Relaxed structures from a DFT study of these cases:
- HfCl4 adsorbed on a full inhibitor layer of trimethoxy(propyl)silane (bound by Si(nPr)(OMe)3 + H* → SiC5H13O2* + CH4O; 2.3 per nm²) on hydroxylated monoclinic ZrO2(-111), with 4.5 bridging OH per nm²
- the reaction O-H* + HfCl4 → O-HfCl3* + HCl at a full inhibitor layer of trimethoxy(propyl)silane (bound by Si(nPr)(OMe)3 + H* → SiC5H13O2* + CH4O; 2.3 per nm²) on hydroxylated monoclinic ZrO2(-111), with 4.5 bridging OH per nm²
- the reaction [C5H13O2Si]* + HfCl4 → Cl* + [C5H13O2Si]HfCl3* at a full inhibitor layer of trimethoxy(propyl)silane (bound by Si(nPr)(OMe)3 + H* → SiC5H13O2* + CH4O; 2.3 per nm²) on hydroxylated monoclinic ZrO2(-111), with 4.5 bridging OH per nm²
- HfCl4 adsorbed on a full inhibitor layer of trimethoxy(propyl)silane (bound by Si(nPr)(OMe)3 + H* → SiC5H13O2* + CH4O; 2.3 per nm²), less one molecule per cell, on hydroxylated monoclinic ZrO2(-111), with 4.5 bridging OH per nm²
- the reaction [C5H13O2Si]* + HfCl4 → Cl* + [C5H13O2Si]HfCl3* at a full inhibitor layer of trimethoxy(propyl)silane (bound by Si(nPr)(OMe)3 + H* → SiC5H13O2* + CH4O; 2.3 per nm²), less one molecule per cell, on hydroxylated monoclinic ZrO2(-111), with 4.5 bridging OH per nm²
- the reaction O-H* + HfCl4 → O-HfCl3* + HCl at a full inhibitor layer of trimethoxy(propyl)silane (bound by Si(nPr)(OMe)3 + H* → SiC5H13O2* + CH4O; 2.3 per nm²), less one molecule per cell, on hydroxylated monoclinic ZrO2(-111), with 4.5 bridging OH per nm²

They can include metastable forms and reference structures, such as a clean host or a free molecule. Learned potentials proposed many of the starting structures, and made any amorphous part.

A slab (C15Cl4H48HfO84Si3Zr36), relaxed in r2SCAN+rVV10 with the first 45 atoms held:
191
Lattice="11.9703 0 0 -4.9808 11.1149 0 0 0 32.5" pbc="T T F"
H 0.136 2.003 6.001
H 6.455 5.707 6.001
H 0.808 9.414 6
H 7.439 2.711 6.131
H 1.79 6.416 6.131
H -3.862 10.115 6.135
O -0.314 2.757 6.399
O 6.005 6.461 6.4
O 0.357 10.167 6.4
O 7.946 3.331 6.665
O 2.297 7.037 6.664
O -3.355 10.739 6.665
O 10.665 0.424 7.316
O 5.014 4.129 7.315
O -0.636 7.834 7.316
O 4.149 0.677 7.63
O 8.146 0.699 7.563
Zr 9.684 2.355 7.648
O -1.501 4.382 7.631
O 2.496 4.404 7.561
Zr 4.033 6.059 7.648
O -3.155 8.109 7.562
O 4.819 8.087 7.63
Zr -1.617 9.764 7.648
Zr 3.741 2.632 8.046
Zr -1.91 6.337 8.046
Zr 4.411 10.042 8.046
Zr 6.226 0.108 8.101
Zr 0.575 3.813 8.1
Zr 6.894 7.518 8.101
O 1.751 2.014 8.175
O 8.07 5.719 8.178
O 2.42 9.424 8.178
Zr 0.501 0.4 8.405
Zr 6.821 4.106 8.405
Zr 1.17 7.811 8.405
O 5.89 2.14 8.743
O 0.24 5.845 8.743
O 6.559 9.55 8.743
O -0.659 2.231 9.026
O 5.661 5.936 9.027
O 0.01 9.641 9.027
O 8.57 3.07 9.241
O 2.919 6.775 9.241
O -2.731 10.48 9.241
O 3.785 2.984 9.99
O -1.875 6.696 9.995
O 4.47 10.405 9.985
O 6.675 0.173 10.308
O 1.03 3.886 10.324
O 7.335 7.58 10.313
O 6.572 4.031 10.535
O 0.912 7.709 10.543
O 0.261 0.322 10.552
Zr 5.553 2.018 10.836
Zr -0.116 5.746 10.874
Zr 6.227 9.441 10.867
O 4.255 0.457 11.114
Zr -0.26 2.333 11.147
O -1.411 4.183 11.074
O 4.923 7.873 11.118
Zr 0.402 9.721 11.139
Zr 6.046 6.035 11.162
Zr 8.613 3.566 11.261
Zr 2.966 7.229 11.274
Zr -2.685 10.925 11.286
O 9.739 1.757 11.397
O 4.076 5.428 11.359
O -1.574 9.133 11.362
Zr 8.456 0.157 11.564
Zr 2.802 3.857 11.6
Zr -2.867 7.564 11.605
O 1.834 1.855 11.936
O 8.07 5.594 11.937
O 2.475 9.251 11.87
O 7.304 1.991 12.055
O 1.624 5.669 12.119
O -4.019 9.366 12.087
O 4.619 2.978 12.412
O 5.251 10.401 12.447
O -1.096 6.691 12.467
O -0.181 2.781 13.147
O 0.386 10.012 13.164
O 5.976 6.34 13.252
O 8.856 3.673 13.463
O 3.262 7.254 13.464
O -2.416 10.931 13.493
O 8.064 0.022 13.637
O 2.666 3.856 13.741
O -3.194 7.453 13.74
Zr 2.155 9.129 14.004
Zr 1.465 1.719 14.056
Zr 7.777 5.461 14.106
Zr 7.72 2.013 14.247
Zr 1.93 5.748 14.348
O 5.703 1.402 14.417
Zr 4.622 3.109 14.408
Zr 5.182 10.736 14.45
O 0.261 0.166 14.543
O -0.011 5.175 14.475
Zr -1.154 6.95 14.506
O 0.904 7.549 14.521
Zr -3.641 9.412 14.452
O 9.79 1.66 14.595
O 6.56 3.815 14.58
O 6.36 8.936 14.553
Zr -1.299 3.557 14.716
Zr -0.616 10.951 14.697
Zr 5.057 7.409 14.757
O 3.287 1.662 15.032
O -1.505 9.03 15.027
O 3.919 9.179 15.036
O -2.404 5.391 15.175
O 0.457 2.691 15.66
O 3.769 5.996 15.657
O 6.69 6.392 15.693
O 1.19 10.116 15.656
H 1.017 3.438 16.038
H 1.734 10.781 16.109
O 7.772 1.489 16.266
O 1.833 4.707 16.284
O -3.464 8.931 16.456
O 4.336 3.699 16.645
H 6.9 6.597 16.633
O 10.09 0.253 16.784
O -0.964 7.501 16.763
O -1.368 10.651 16.759
O 9.913 2.993 16.87
Si 3.291 5.002 16.877
H 1.05 7.974 17.008
Si -1.905 8.974 16.951
H 3.457 1.515 17.249
Si 9.085 1.534 17.182
H 6.011 2.613 17.185
H 0.037 0.881 17.291
H 0.587 6.285 17.344
H 6.758 10.233 17.312
C 0.291 7.327 17.452
C 11.307 0.085 17.557
C 5.365 3.379 17.614
H -1.106 4.68 17.559
H 7.854 4.737 17.64
Cl 4.781 8.211 17.591
C 3.387 0.553 17.747
H 5.948 4.271 17.835
C -1.312 3.666 17.906
H 9 6.041 17.93
H -0.373 3.142 18.085
H 2.387 0.447 18.169
C 8.101 5.561 18.322
O 7.052 6.496 18.373
H 6.828 0.322 18.521
H 4.127 0.475 18.546
H 4.902 3.006 18.528
H 0.193 7.567 18.508
H 11.072 0.103 18.621
C 3.247 5.405 18.669
H 10.072 3.719 18.822
H 2.861 6.415 18.819
C -1.779 9.006 18.846
C 8.616 1.452 18.97
H 1.352 4.428 18.978
H 3.21 10.439 18.99
H 4.248 5.385 19.121
H -0.786 9.429 19.066
C 7.672 0.261 19.219
H 8.101 2.388 19.231
H -2.48 9.752 19.225
H 2.718 3.37 19.25
H 8.305 5.154 19.319
H -1.464 6.881 19.272
C 2.355 4.394 19.415
H 9.477 1.389 19.644
Hf 5.901 7.48 19.663
C -1.955 7.753 19.71
H -3.013 7.499 19.754
Cl 7.103 9.331 20.431
C 7.152 0.218 20.648
Cl 3.837 8.04 20.783
H 1.494 10.49 20.795
H 6.617 1.138 20.899
C 2.281 4.679 20.909
H 1.867 5.672 21.091
C -1.434 7.963 21.126
H -0.359 8.164 21.122
Cl 6.306 5.679 21.169
H 7.974 0.101 21.357
H 1.655 3.944 21.418
H 3.274 4.658 21.362
H -1.928 8.815 21.598
H -1.61 7.086 21.754

A slab (C15H48O84Si3Zr36), relaxed in r2SCAN+rVV10 with the first 45 atoms held:
186
Lattice="11.9703 0 0 -4.9808 11.1149 0 0 0 30" pbc="T T F"
H 0.136 2.003 6.001
H 6.455 5.707 6.001
H 0.808 9.414 6
H 7.439 2.711 6.131
H 1.79 6.416 6.131
H -3.862 10.115 6.135
O -0.314 2.757 6.399
O 6.005 6.461 6.4
O 0.357 10.167 6.4
O 7.946 3.331 6.665
O 2.297 7.037 6.664
O -3.355 10.739 6.665
O 10.665 0.424 7.316
O 5.014 4.129 7.315
O -0.636 7.834 7.316
O 4.149 0.677 7.63
O 8.146 0.699 7.563
Zr 9.684 2.355 7.648
O -1.501 4.382 7.631
O 2.496 4.404 7.561
Zr 4.033 6.059 7.648
O -3.155 8.109 7.562
O 4.819 8.087 7.63
Zr -1.617 9.764 7.648
Zr 3.741 2.632 8.046
Zr -1.91 6.337 8.046
Zr 4.411 10.042 8.046
Zr 6.226 0.108 8.101
Zr 0.575 3.813 8.1
Zr 6.894 7.518 8.101
O 1.751 2.014 8.175
O 8.07 5.719 8.178
O 2.42 9.424 8.178
Zr 0.501 0.4 8.405
Zr 6.821 4.106 8.405
Zr 1.17 7.811 8.405
O 5.89 2.14 8.743
O 0.24 5.845 8.743
O 6.559 9.55 8.743
O -0.659 2.231 9.026
O 5.661 5.936 9.027
O 0.01 9.641 9.027
O 8.57 3.07 9.241
O 2.919 6.775 9.241
O -2.731 10.48 9.241
O 3.789 2.987 9.989
O -1.862 6.692 9.989
O 4.458 10.397 9.99
O 6.673 0.174 10.318
O 1.022 3.879 10.316
O 7.341 7.584 10.317
O 0.25 0.317 10.539
O 6.57 4.021 10.54
O 0.92 7.727 10.539
Zr 5.547 2.034 10.863
Zr -0.105 5.74 10.861
Zr 6.215 9.445 10.863
O 4.253 0.467 11.104
O -1.398 4.172 11.106
O 4.922 7.877 11.105
Zr -0.265 2.322 11.155
Zr 6.054 6.028 11.156
Zr 0.404 9.733 11.156
Zr 8.618 3.538 11.268
Zr 2.968 7.245 11.268
Zr -2.682 10.949 11.268
O 9.73 1.735 11.38
O 4.08 5.441 11.382
O -1.57 9.146 11.381
Zr 8.447 0.151 11.583
Zr 2.796 3.856 11.58
Zr -2.855 7.562 11.58
O 1.796 1.855 11.906
O 8.116 5.559 11.907
O 2.466 9.265 11.909
O 7.292 1.978 12.079
O 1.641 5.685 12.075
O -4.009 9.39 12.075
O 4.59 2.996 12.447
O -1.061 6.704 12.444
O 5.258 10.406 12.448
O -0.272 2.658 13.192
O 6.047 6.365 13.195
O 0.399 10.071 13.195
O 8.908 3.592 13.485
O 3.259 7.299 13.485
O -2.391 11.003 13.482
O 8.133 0.047 13.682
O 2.48 3.752 13.675
O -3.171 7.458 13.674
Zr 1.486 1.744 14.054
Zr 7.806 5.449 14.055
Zr 2.158 9.155 14.057
Zr 7.646 2.027 14.314
Zr 1.995 5.733 14.305
Zr -3.654 9.436 14.307
O 0.258 0.156 14.537
O 5.671 1.479 14.486
Zr 4.533 3.271 14.467
O 6.576 3.863 14.541
O 0.019 5.187 14.474
Zr -1.118 6.977 14.464
O 0.926 7.571 14.537
O 6.341 8.888 14.482
Zr 5.204 10.679 14.471
Zr -1.274 3.616 14.726
Zr 5.045 7.315 14.734
Zr -0.607 11.021 14.731
O 9.739 1.653 15.011
O 4.081 5.355 15.007
O -1.568 9.063 15.006
O 3.276 1.728 15.114
O -2.375 5.438 15.11
O 3.946 9.136 15.12
O 0.527 2.771 15.686
O 6.85 6.474 15.692
O 1.196 10.179 15.695
H 1.073 3.476 16.089
H 7.399 7.184 16.083
H 1.747 10.883 16.094
O 7.714 1.414 16.298
O 2.052 5.118 16.286
O -3.591 8.807 16.288
O 10.245 0.117 16.738
O 4.571 3.813 16.743
O -1.064 7.518 16.747
Si 9.262 1.548 16.835
O 9.911 3.174 16.773
Si 3.594 5.243 16.84
O 4.274 6.853 16.785
Si -2.049 8.943 16.842
O -1.39 10.564 16.788
H 6.831 10.035 17.324
H 6.12 2.605 17.352
H 0.521 6.356 17.36
H 3.995 1.331 17.469
H -1.503 5.019 17.467
H 0.774 8.103 17.519
H 4.925 8.658 17.495
H 0.065 0.646 17.647
C 0.043 7.296 17.633
C 5.602 3.503 17.688
H 6.325 4.324 17.728
C 6.328 10.943 17.655
C 9.981 4.121 17.844
C 3.822 0.34 17.884
C 4.485 7.741 17.885
H 8.976 4.392 18.174
H 8.076 7.327 18.426
H 3.536 7.99 18.36
H 4.693 0.013 18.455
H 2.949 0.383 18.534
H 1.516 3.897 18.523
H 7.233 0.182 18.604
H 5.159 7.289 18.614
C 8.945 1.477 18.708
H 5.176 3.34 18.68
H -1.421 3.711 18.679
C 3.238 5.174 18.706
H -0.303 7.253 18.667
C -2.415 8.874 18.707
H 3.758 10.435 18.747
H 5.936 10.804 18.665
H 2.999 3.02 18.78
H -3.119 9.692 18.912
H 8.324 2.337 18.987
H 2.622 6.047 18.961
C 8.202 0.201 19.115
C 2.452 3.916 19.091
H -2.377 6.738 19.055
C -3.089 7.565 19.13
H 9.86 1.575 19.307
H 4.131 5.257 19.338
H -1.55 9.069 19.353
C 8.316 7.615 20.545
C 7.993 0.073 20.618
C 2.15 3.827 20.582
H 7.554 8.395 20.629
H 1.592 2.92 20.829
H 7.859 6.666 20.835
H 1.557 4.685 20.911
H 2.463 10.279 20.876
H 7.432 0.926 21.008
H 8.95 0.044 21.145
H 3.072 3.823 21.169
H -2.871 7.845 21.272

A slab (C10Cl4H36HfO82Si2Zr36), relaxed in r2SCAN+rVV10 with the first 45 atoms held:
171
Lattice="11.9703 0 0 -4.9808 11.1149 0 0 0 27.5" pbc="T T F"
H 0.136 2.003 6.001
H 6.455 5.707 6.001
H 0.808 9.414 6
H 7.439 2.711 6.131
H 1.79 6.416 6.131
H -3.862 10.115 6.135
O -0.314 2.757 6.399
O 6.005 6.461 6.4
O 0.357 10.167 6.4
O 7.946 3.331 6.665
O 2.297 7.037 6.664
O -3.355 10.739 6.665
O 10.665 0.424 7.316
O 5.014 4.129 7.315
O -0.636 7.834 7.316
O 4.149 0.677 7.63
O 8.146 0.699 7.563
Zr 9.684 2.355 7.648
O -1.501 4.382 7.631
O 2.496 4.404 7.561
Zr 4.033 6.059 7.648
O -3.155 8.109 7.562
O 4.819 8.087 7.63
Zr -1.617 9.764 7.647
Zr 3.741 2.632 8.046
Zr -1.91 6.337 8.046
Zr 4.411 10.042 8.046
Zr 6.226 0.108 8.101
Zr 0.575 3.813 8.1
Zr 6.894 7.518 8.101
O 1.751 2.014 8.175
O 8.07 5.719 8.178
O 2.42 9.424 8.178
Zr 0.501 0.4 8.405
Zr 6.821 4.106 8.405
Zr 1.17 7.811 8.405
O 5.89 2.14 8.743
O 0.24 5.845 8.743
O 6.559 9.55 8.743
O -0.659 2.231 9.026
O 5.661 5.936 9.027
O 0.01 9.641 9.027
O 8.57 3.07 9.241
O 2.919 6.775 9.241
O -2.731 10.48 9.241
O 3.786 2.997 9.996
O -1.848 6.71 9.985
O 4.463 10.407 9.98
O 6.671 0.177 10.311
O 1.033 3.89 10.325
O 7.339 7.583 10.314
O 0.258 0.327 10.54
O 6.562 4.022 10.538
O 0.919 7.719 10.545
Zr 5.541 2.037 10.862
Zr -0.1 5.738 10.866
Zr 6.217 9.45 10.861
O -1.404 4.17 11.05
O 4.248 0.469 11.078
O 4.921 7.874 11.103
Zr -0.264 2.333 11.156
Zr 6.048 6.03 11.151
Zr 0.409 9.734 11.157
Zr 8.62 3.545 11.259
Zr 2.969 7.238 11.269
Zr -2.676 10.952 11.268
O 9.742 1.744 11.397
O 4.073 5.435 11.372
O -1.555 9.139 11.407
Zr 8.448 0.161 11.565
Zr 2.791 3.861 11.602
Zr -2.854 7.56 11.568
O 1.806 1.863 11.918
O 8.109 5.57 11.88
O 2.481 9.255 11.892
O 7.292 1.986 12.059
O 1.637 5.69 12.12
O -3.997 9.393 12.053
O 5.249 10.406 12.423
O 4.568 2.99 12.472
O -1.094 6.614 12.46
O -0.218 2.785 13.179
O 6.017 6.336 13.203
O 0.423 10.141 13.169
O 8.923 3.606 13.458
O 3.31 7.256 13.506
O -2.36 11.012 13.492
O 8.124 0.056 13.646
O 2.507 3.813 13.733
O -3.169 7.463 13.662
Zr 7.831 5.442 14.015
Zr 2.172 9.177 14.025
Zr 1.501 1.748 14.056
Zr 7.655 2.031 14.293
Zr 2.016 5.787 14.334
O 0.883 7.607 14.298
Zr -3.636 9.44 14.293
O 0.256 0.151 14.406
O 6.348 8.884 14.44
Zr 5.2 10.71 14.446
O 5.667 1.489 14.473
Zr 4.554 3.274 14.483
O 6.573 3.867 14.456
Zr -1.112 6.994 14.466
Zr -1.276 3.606 14.746
O 0.102 5.221 14.743
Zr 5.096 7.351 14.741
Zr -0.586 11.029 14.738
O 9.737 1.661 14.926
O -1.539 9.042 15.005
O 3.274 1.754 15.141
O -2.357 5.422 15.081
O 3.956 9.156 15.052
O 3.999 5.296 15.308
O 6.89 6.426 15.625
O 0.41 2.607 15.654
O 1.219 10.154 15.665
H 1.769 10.847 16.09
O 7.697 1.369 16.247
H 7.375 7.059 16.18
O -3.588 8.923 16.269
H 0.869 2.971 16.434
O 2.176 6.469 16.425
O 10.267 0.166 16.678
O 9.775 3.15 16.787
H 1.493 7.035 16.796
O -1.093 7.531 16.756
O -1.302 10.548 16.787
Si 9.201 1.504 16.872
Si -2.054 8.983 16.858
Cl 5.266 3.561 17.305
H 6.794 10.014 17.253
H 9.548 5.099 17.357
Hf 3.647 5.389 17.426
Cl 4.907 7.554 17.373
H -0.157 5.873 17.531
H 4.918 0.866 17.587
C 6.181 10.796 17.694
C 9.354 4.116 17.773
C 4.023 0.312 17.872
C -0.558 6.825 17.881
H -0.162 0.498 18.025
H 3.211 1.018 18.049
Cl 1.877 3.798 17.966
H 8.283 4.021 17.954
H 0.241 7.412 18.348
H 3.531 10.274 18.424
H 5.625 10.395 18.541
H 7.066 0.121 18.554
H -1.316 6.633 18.637
H 8.652 6.924 18.562
H 7.482 8.2 18.599
C 8.855 1.3 18.714
H 9.91 3.97 18.7
C -2.469 8.937 18.708
H -0.747 10.851 18.77
C 8.071 0.001 18.971
C 8.429 7.887 19.042
H -2.873 9.92 18.981
H 8.247 2.132 19.081
H 9.768 1.313 19.32
H -1.598 8.799 19.36
Cl 3.73 5.844 19.768
C 2.992 10.759 20.448
C 8.244 7.668 20.538
H 2.41 9.847 20.606
H 7.446 6.952 20.741
H 3.984 10.593 20.876
H 7.5 0.451 21.014
H -2.808 7.295 21
H 7.988 8.607 21.036

A slab (C10H36O82Si2Zr36), relaxed in r2SCAN+rVV10 with the first 45 atoms held:
166
Lattice="11.9703 0 0 -4.9808 11.1149 0 0 0 30" pbc="T T F"
H 0.136 2.003 6.001
H 6.455 5.707 6.001
H 0.808 9.414 6
H 7.439 2.711 6.131
H 1.79 6.416 6.131
H -3.862 10.115 6.135
O -0.314 2.757 6.399
O 6.005 6.461 6.4
O 0.357 10.167 6.4
O 7.946 3.331 6.665
O 2.297 7.037 6.664
O -3.355 10.739 6.665
O 10.665 0.424 7.316
O 5.014 4.129 7.315
O -0.636 7.834 7.316
O 4.149 0.677 7.63
O 8.146 0.699 7.563
Zr 9.684 2.355 7.648
O -1.501 4.382 7.631
O 2.496 4.404 7.561
Zr 4.033 6.059 7.648
O -3.155 8.109 7.562
O 4.819 8.087 7.63
Zr -1.617 9.764 7.648
Zr 3.741 2.632 8.046
Zr -1.91 6.337 8.046
Zr 4.411 10.042 8.046
Zr 6.226 0.108 8.101
Zr 0.575 3.813 8.1
Zr 6.894 7.518 8.101
O 1.751 2.014 8.175
O 8.07 5.719 8.178
O 2.42 9.424 8.178
Zr 0.501 0.4 8.405
Zr 6.821 4.106 8.405
Zr 1.17 7.811 8.405
O 5.89 2.14 8.743
O 0.24 5.845 8.743
O 6.559 9.55 8.743
O -0.659 2.231 9.026
O 5.661 5.936 9.027
O 0.01 9.641 9.027
O 8.57 3.07 9.241
O 2.919 6.775 9.241
O -2.731 10.48 9.241
O 3.79 2.987 9.986
O -1.865 6.695 9.993
O 4.456 10.401 9.99
O 6.672 0.172 10.317
O 1.015 3.879 10.309
O 7.347 7.581 10.316
O 0.251 0.317 10.541
O 6.574 4.018 10.535
O 0.918 7.732 10.538
Zr 5.555 2.027 10.85
Zr -0.108 5.745 10.87
Zr 6.213 9.443 10.866
O 4.256 0.473 11.118
O -1.396 4.17 11.117
Zr 6.062 6.022 11.126
O 4.923 7.874 11.097
Zr -0.265 2.319 11.162
Zr 0.404 9.732 11.162
Zr 8.623 3.531 11.273
Zr 2.962 7.243 11.27
Zr -2.684 10.955 11.27
O 9.733 1.731 11.389
O 4.086 5.443 11.375
O -1.571 9.153 11.385
Zr 8.45 0.142 11.596
Zr 2.773 3.877 11.559
Zr -2.85 7.563 11.593
O 1.798 1.864 11.906
O 8.127 5.547 11.917
O 2.466 9.264 11.918
O 7.295 1.974 12.074
O 1.637 5.688 12.066
O -4.001 9.394 12.074
O 4.586 3.027 12.423
O 5.246 10.39 12.446
O -1.058 6.717 12.456
O -0.274 2.648 13.201
O 6.087 6.389 13.154
O 0.397 10.052 13.203
O 8.908 3.585 13.509
O 3.248 7.274 13.461
O -2.385 11.034 13.502
O 8.141 0.029 13.709
O 2.471 3.769 13.655
O -3.172 7.451 13.694
Zr 1.487 1.756 14.069
Zr 7.837 5.448 14.069
Zr 2.157 9.138 14.07
Zr 7.639 2.029 14.33
Zr -3.66 9.447 14.316
O 5.664 1.5 14.417
Zr 4.53 3.328 14.38
Zr 2.033 5.709 14.379
O 0.245 0.156 14.518
O 6.566 3.888 14.542
O 0.024 5.18 14.469
Zr -1.099 6.976 14.486
O 6.342 8.866 14.455
Zr 5.2 10.637 14.486
Zr 5.051 7.238 14.636
O 0.944 7.556 14.573
Zr -0.597 11.05 14.722
Zr -1.259 3.601 14.752
O 9.743 1.621 15.048
O 4.123 5.358 15.015
O -1.568 9.076 15.006
O 3.303 1.808 15.134
O -2.369 5.434 15.135
O 3.95 9.036 15.146
O 0.538 2.77 15.685
O 6.776 6.473 15.715
O 1.209 10.205 15.684
H 1.064 3.501 16.093
H 7.321 7.191 16.095
H 1.746 10.903 16.106
O 7.67 1.507 16.309
O 1.845 5.067 16.344
O -3.603 8.891 16.3
O 10.114 0.021 16.703
Si 9.234 1.525 16.837
O 9.953 3.134 16.791
H 2.698 5.013 16.784
O -1.082 7.56 16.754
Si -2.051 8.995 16.835
O -1.35 10.605 16.762
H 0.527 6.436 17.366
H 6.532 9.821 17.423
H 4.61 1.131 17.51
H -1.166 4.85 17.515
C -0.071 7.271 17.729
H 4.833 9.348 17.695
C 5.537 10.182 17.689
C 3.854 0.412 17.833
C 10.149 4.053 17.867
H 0.583 8.14 17.853
H 2.931 0.945 18.065
H 9.196 4.493 18.167
H 7.8 7.754 18.576
H 6.93 0.653 18.656
C 8.912 1.47 18.709
H -1.353 3.553 18.714
H -0.526 7.016 18.689
C -2.392 8.96 18.705
H 3.179 10.536 18.699
H 5.565 10.638 18.677
H -0.759 11.004 18.714
H -2.715 6.818 18.771
H 8.495 2.441 19
H -2.965 9.86 18.961
C 7.89 0.398 19.113
C -3.215 7.732 19.11
H 9.824 1.362 19.31
H -1.486 9.004 19.322
C 7.727 0.271 20.623
C 8.502 7.644 20.61
H 7.909 6.764 20.87
H 1.988 10.646 20.89
H 7.966 8.528 20.966
H 7.435 1.228 21.064
H 3.685 11.084 21.095
H -2.527 7.589 21.163

A slab (C10H36O82Si2Zr36), relaxed in r2SCAN+rVV10 with the first 45 atoms held:
166
Lattice="11.9703 0 0 -4.9808 11.1149 0 0 0 30" pbc="T T F"
H 0.136 2.003 6.001
H 6.455 5.707 6.001
H 0.808 9.414 6
H 7.439 2.711 6.131
H 1.79 6.416 6.131
H -3.862 10.115 6.135
O -0.314 2.757 6.399
O 6.005 6.461 6.4
O 0.357 10.167 6.4
O 7.946 3.331 6.665
O 2.297 7.037 6.664
O -3.355 10.739 6.665
O 10.665 0.424 7.316
O 5.014 4.129 7.315
O -0.636 7.834 7.316
O 4.149 0.677 7.63
O 8.146 0.699 7.563
Zr 9.684 2.355 7.648
O -1.501 4.382 7.631
O 2.496 4.404 7.561
Zr 4.033 6.059 7.648
O -3.155 8.109 7.562
O 4.819 8.087 7.63
Zr -1.617 9.764 7.648
Zr 3.741 2.632 8.046
Zr -1.91 6.337 8.046
Zr 4.411 10.042 8.046
Zr 6.226 0.108 8.101
Zr 0.575 3.813 8.1
Zr 6.894 7.518 8.101
O 1.751 2.014 8.175
O 8.07 5.719 8.178
O 2.42 9.424 8.178
Zr 0.501 0.4 8.405
Zr 6.821 4.106 8.405
Zr 1.17 7.811 8.405
O 5.89 2.14 8.743
O 0.24 5.845 8.743
O 6.559 9.55 8.743
O -0.659 2.231 9.026
O 5.661 5.936 9.027
O 0.01 9.641 9.027
O 8.57 3.07 9.241
O 2.919 6.775 9.241
O -2.731 10.48 9.241
O 3.783 2.992 9.984
O -1.856 6.697 9.999
O 4.468 10.425 9.98
O 6.671 0.185 10.303
O 1.023 3.893 10.324
O 7.356 7.577 10.326
O 0.251 0.318 10.541
O 6.569 4.026 10.541
O 0.913 7.724 10.543
Zr 5.555 2.028 10.837
Zr -0.103 5.744 10.87
Zr 6.221 9.444 10.862
O 4.923 7.877 11.048
O 4.247 0.466 11.087
O -1.4 4.167 11.078
Zr 0.403 9.739 11.15
Zr -0.269 2.327 11.163
Zr 6.045 6.035 11.17
Zr 2.972 7.261 11.249
Zr 8.618 3.547 11.278
Zr -2.683 10.939 11.271
O 9.747 1.745 11.416
O 4.073 5.441 11.374
O -1.562 9.129 11.41
Zr 8.451 0.162 11.571
Zr 2.772 3.873 11.575
Zr -2.86 7.549 11.6
O 1.79 1.848 11.902
O 8.108 5.554 11.933
O 2.47 9.294 11.867
O 7.294 1.989 12.062
O 1.645 5.703 12.116
O -4.002 9.387 12.078
O 4.562 2.988 12.408
O 5.242 10.376 12.43
O -1.077 6.612 12.485
O -0.236 2.751 13.213
O 6.059 6.416 13.201
O 0.42 10.114 13.174
O 3.314 7.344 13.385
O 8.925 3.599 13.506
O -2.368 11.016 13.504
O 8.156 0.068 13.674
O 2.427 3.749 13.675
O -3.169 7.463 13.701
Zr 1.518 1.742 14.047
Zr 2.188 9.18 14.007
Zr 7.796 5.468 14.074
Zr 7.663 2.041 14.328
Zr 2.121 5.801 14.313
O 0.923 7.603 14.33
Zr -3.684 9.422 14.336
O 0.25 0.15 14.437
O 5.69 1.469 14.437
Zr 4.537 3.277 14.358
O 6.58 3.869 14.541
Zr -1.067 6.997 14.486
O 6.325 8.858 14.535
Zr 5.217 10.663 14.459
Zr -0.581 11.036 14.716
Zr -1.238 3.637 14.767
O 4.149 5.225 14.797
Zr 4.939 7.244 14.782
O 0.176 5.231 14.852
O -1.544 9.053 15.023
O 9.775 1.661 15.053
O -2.341 5.439 15.086
O 3.945 9.144 15.113
O 3.294 1.775 15.152
O 0.489 2.626 15.712
O 1.226 10.149 15.675
O 6.741 6.45 15.757
O 2.994 6.84 16.044
H 7.278 7.167 16.144
H 1.767 10.846 16.093
O 7.697 1.486 16.302
O -3.56 8.908 16.332
H 0.97 3.045 16.428
H 2.551 7.618 16.402
O 10.183 0.056 16.687
O -1.011 7.547 16.746
Si 9.259 1.533 16.827
O 9.909 3.188 16.805
Si -1.997 8.988 16.842
O -1.289 10.586 16.779
H 0.46 6.263 17.353
H 6.621 9.868 17.39
H 4.76 1.061 17.515
H -1.818 5.112 17.452
C -0.082 7.127 17.741
H 4.932 9.358 17.65
C 5.62 10.209 17.659
C 3.976 0.376 17.847
C 9.744 4.176 17.827
H 0.634 7.927 17.95
H 8.684 4.33 18.038
H 3.083 0.949 18.1
H 3.231 10.484 18.546
H 7.834 7.802 18.589
H 6.973 0.582 18.665
C 8.94 1.425 18.7
H -1.707 3.873 18.737
H -0.59 6.85 18.667
C -2.313 8.936 18.717
H 5.635 10.644 18.657
H -0.648 10.949 18.721
H -2.728 6.809 18.834
H 8.49 2.363 19.036
H -2.844 9.86 18.982
C 7.954 0.303 19.057
C -3.191 7.754 19.137
H 9.86 1.324 19.291
H -1.399 8.943 19.325
C 7.858 0.042 20.555
C 8.501 7.719 20.635
H 2.14 10.384 20.786
H 7.859 6.879 20.91
H 8.005 8.638 20.956
H 3.839 10.829 20.957
H 7.572 0.95 21.091
H -2.541 7.633 21.206
